Relaxed structures: Ge/Al0.1875Ga0.8125As0.1875P0.375Sb0.4375 on GaAs(110)

Each layer is strained to the substrate's lattice, and an alloy is one quasirandom cell.

Bulk Al0.1875Ga0.8125As0.1875P0.375Sb0.4375, strained in its (110) plane (3 Al, 3 As, 13 Ga, 6 P and 7 Sb atoms), relaxed in r2SCAN+rVV10:
32
Lattice="7.9917 0 0 0 11.302 0 0 0 8.2774" pbc="T T T"
Ga 3.991 5.797 0.844
Ga 0.12 0.017 0.873
Sb 1.941 4.288 0.993
Sb 6.055 4.288 0.993
Al 0.007 5.989 1.045
P 1.926 9.798 0.991
Sb 6.018 9.803 1.007
Ga 3.826 11.173 1.039
Sb 0.031 1.356 3.134
Sb 3.98 7.077 3.127
Ga 1.868 8.594 3.12
Sb 3.961 1.349 3.16
Ga 5.992 2.932 3.21
Ga 1.997 2.982 3.227
P 0.045 7.11 3.164
Ga 6.152 8.47 3.224
As 1.955 4.304 5.241
As 6.045 4.308 5.231
Ga 0.032 5.78 5.184
P 1.95 9.788 5.206
As 6.037 9.807 5.23
Ga 3.934 11.049 5.183
Ga 3.976 5.639 5.327
Ga 0.06 11.2 5.302
Ga 1.847 2.797 7.139
Al 6.176 2.763 7.138
Al 5.997 8.318 7.136
P 0.04 1.326 7.179
Sb 3.976 1.344 7.2
P 0.029 7.103 7.198
P 3.959 7.112 7.179
Ga 1.98 8.472 7.213

A superlattice of the two layers (6 Al, 6 As, 26 Ga, 64 Ge, 12 P and 14 Sb atoms), relaxed in r2SCAN:
128
Lattice="7.9917 0 0 0 11.302 0 0 0 32.5422" pbc="T T T"
Ge 1.969 4.283 0.922
Ge 6.019 4.277 0.882
Ge -0.001 5.724 0.948
Ge 3.993 5.675 0.929
Ge 1.985 9.872 0.896
Ge 6.007 9.862 0.922
Ge 7.987 0.018 0.958
Ge 4.001 11.234 1.096
Ge 7.988 1.497 2.922
Ge 1.995 2.91 2.944
Ge 5.993 2.922 2.927
Ge 3.997 7.138 2.917
Ge 1.988 8.546 2.949
Ge 3.996 1.492 2.972
Ge 7.987 7.145 2.952
Ge 6.001 8.556 2.971
Ge 7.988 0.074 4.923
Ge 5.987 4.3 4.95
Ge 3.992 5.721 4.923
Ge 7.989 5.707 4.939
Ge 1.999 9.967 4.948
Ge 3.994 0.086 4.97
Ge 1.999 4.301 4.951
Ge 5.987 9.967 4.959
Ge 7.99 1.48 6.93
Ge 1.994 2.896 6.95
Ge 3.991 7.14 6.925
Ge 7.989 7.137 6.939
Ge 5.991 8.551 6.946
Ge 3.99 1.483 6.968
Ge 5.99 2.894 6.956
Ge 1.993 8.555 6.955
Ge 7.986 0.071 8.934
Ge 1.991 4.318 8.936
Ge 5.992 4.319 8.947
Ge 3.99 5.727 8.925
Ge 5.992 9.954 8.945
Ge 3.992 0.065 8.957
Ge 7.988 5.732 8.951
Ge 1.991 9.952 8.978
Ge 3.996 1.498 10.934
Ge 7.984 1.495 10.922
Ge 1.993 2.901 10.926
Ge 3.997 7.121 10.936
Ge 5.99 8.539 10.936
Ge 5.991 2.918 10.955
Ge 7.982 7.119 10.977
Ge 1.994 8.527 10.988
Ge 3.992 0.083 12.918
Ge 7.989 0.067 12.902
Ge 1.997 4.317 12.917
Ge 3.982 5.73 12.95
Ge 5.986 9.977 12.906
Ge 5.987 4.306 12.985
Ge 0.007 5.721 13.002
Ge 1.999 9.981 12.973
Ge 1.992 2.815 14.832
Ge 6 8.47 14.815
Ge 0.03 1.398 14.933
Ge 5.999 2.76 14.901
Ge 3.974 7.146 14.943
Ge 3.963 1.392 14.966
Ge 0.013 7.126 15.017
Ge 1.983 8.57 14.996
Ga 3.998 5.769 16.914
Ga 3.831 11.248 16.919
Ga 0.144 11.299 16.909
Sb 1.971 4.23 17.04
Sb 6.008 9.832 17.036
Sb 6.021 4.22 17.077
P 1.962 9.81 17.06
Al 0 5.903 17.152
Sb 0.035 1.272 19.202
Sb 3.963 1.26 19.163
P 0.05 7.049 19.235
Sb 3.979 7.004 19.201
Ga 6.143 8.4 19.228
Ga 1.885 8.534 19.164
Ga 5.99 2.829 19.269
Ga 2.005 2.891 19.27
Ga 0.033 5.717 21.243
Ga 3.936 10.975 21.201
As 1.957 4.237 21.274
As 6.05 4.241 21.266
P 1.952 9.719 21.251
As 6.04 9.732 21.25
Ga 3.98 5.568 21.389
Ga 0.062 11.127 21.363
P 0.044 1.26 23.231
Sb 3.983 1.28 23.216
Ga 1.852 2.731 23.176
Al 6.182 2.696 23.167
P 0.032 7.037 23.246
P 3.965 7.04 23.236
Al 6 8.25 23.169
Ga 1.987 8.4 23.248
Ga 3.993 5.723 25.174
Ga 0.123 11.252 25.199
Sb 1.942 4.214 25.313
Sb 6.058 4.214 25.297
P 1.933 9.739 25.281
Sb 6.019 9.741 25.315
Ga 3.83 11.113 25.338
Al 0.008 5.915 25.356
Sb 3.976 7.019 27.448
Ga 1.87 8.542 27.397
Sb 0.038 1.28 27.465
Sb 3.961 1.272 27.475
Ga 5.996 2.847 27.501
P 0.049 7.057 27.455
Ga 6.151 8.408 27.536
Ga 2.001 2.911 27.554
As 6.053 4.245 29.492
Ga 0.024 5.719 29.46
P 1.944 9.708 29.48
Ga 3.936 10.967 29.505
As 1.952 4.237 29.564
Ga 3.988 5.563 29.633
As 6.043 9.724 29.561
Ga 0.058 11.138 29.645
P 0.016 1.315 31.511
Sb 3.989 1.35 31.468
Ga 1.845 2.81 31.543
Al 6.169 2.801 31.462
P 0.012 7.02 31.482
P 3.984 7.008 31.514
Al 5.996 8.315 31.541
Ga 1.994 8.383 31.471
